Relaxed crystal structures

PbZrS3 (Pnma), relaxed in r2SCAN:
{"group": "Pnma", "cell": {"a": 9.238, "b": 3.801, "c": 14.028}, "sites": [["Zr", "4c", 0.1659, 0.25, 0.0482], ["Pb", "4c", 0.4741, 0.75, 0.1733], ["S", "4c", -0.0084, 0.75, 0.1048], ["S", "4c", 0.3292, 0.75, 0.9897], ["S", "4c", 0.2718, 0.25, 0.214]]}

LuAlS3 (Pnma), relaxed in r2SCAN:
{"group": "Pnma", "cell": {"a": 10.269, "b": 3.798, "c": 12.716}, "sites": [["Lu", "4c", 0.1041, 0.25, 0.1155], ["Al", "4c", 0.2333, 0.75, 0.301], ["S", "4c", 0.9145, 0.75, 0.0985], ["S", "4c", 0.2763, 0.75, 0.1275], ["S", "4c", 0.1118, 0.25, 0.328]]}

ZnHfS3 (Pnma), relaxed in r2SCAN:
{"group": "Pnma", "cell": {"a": 9.945, "b": 3.714, "c": 12.313}, "sites": [["Hf", "4c", 0.1063, 0.25, 0.12], ["Zn", "4c", 0.2268, 0.75, 0.2995], ["S", "4c", 0.9204, 0.75, 0.0978], ["S", "4c", 0.272, 0.75, 0.1069], ["S", "4c", 0.0889, 0.25, 0.3183]]}
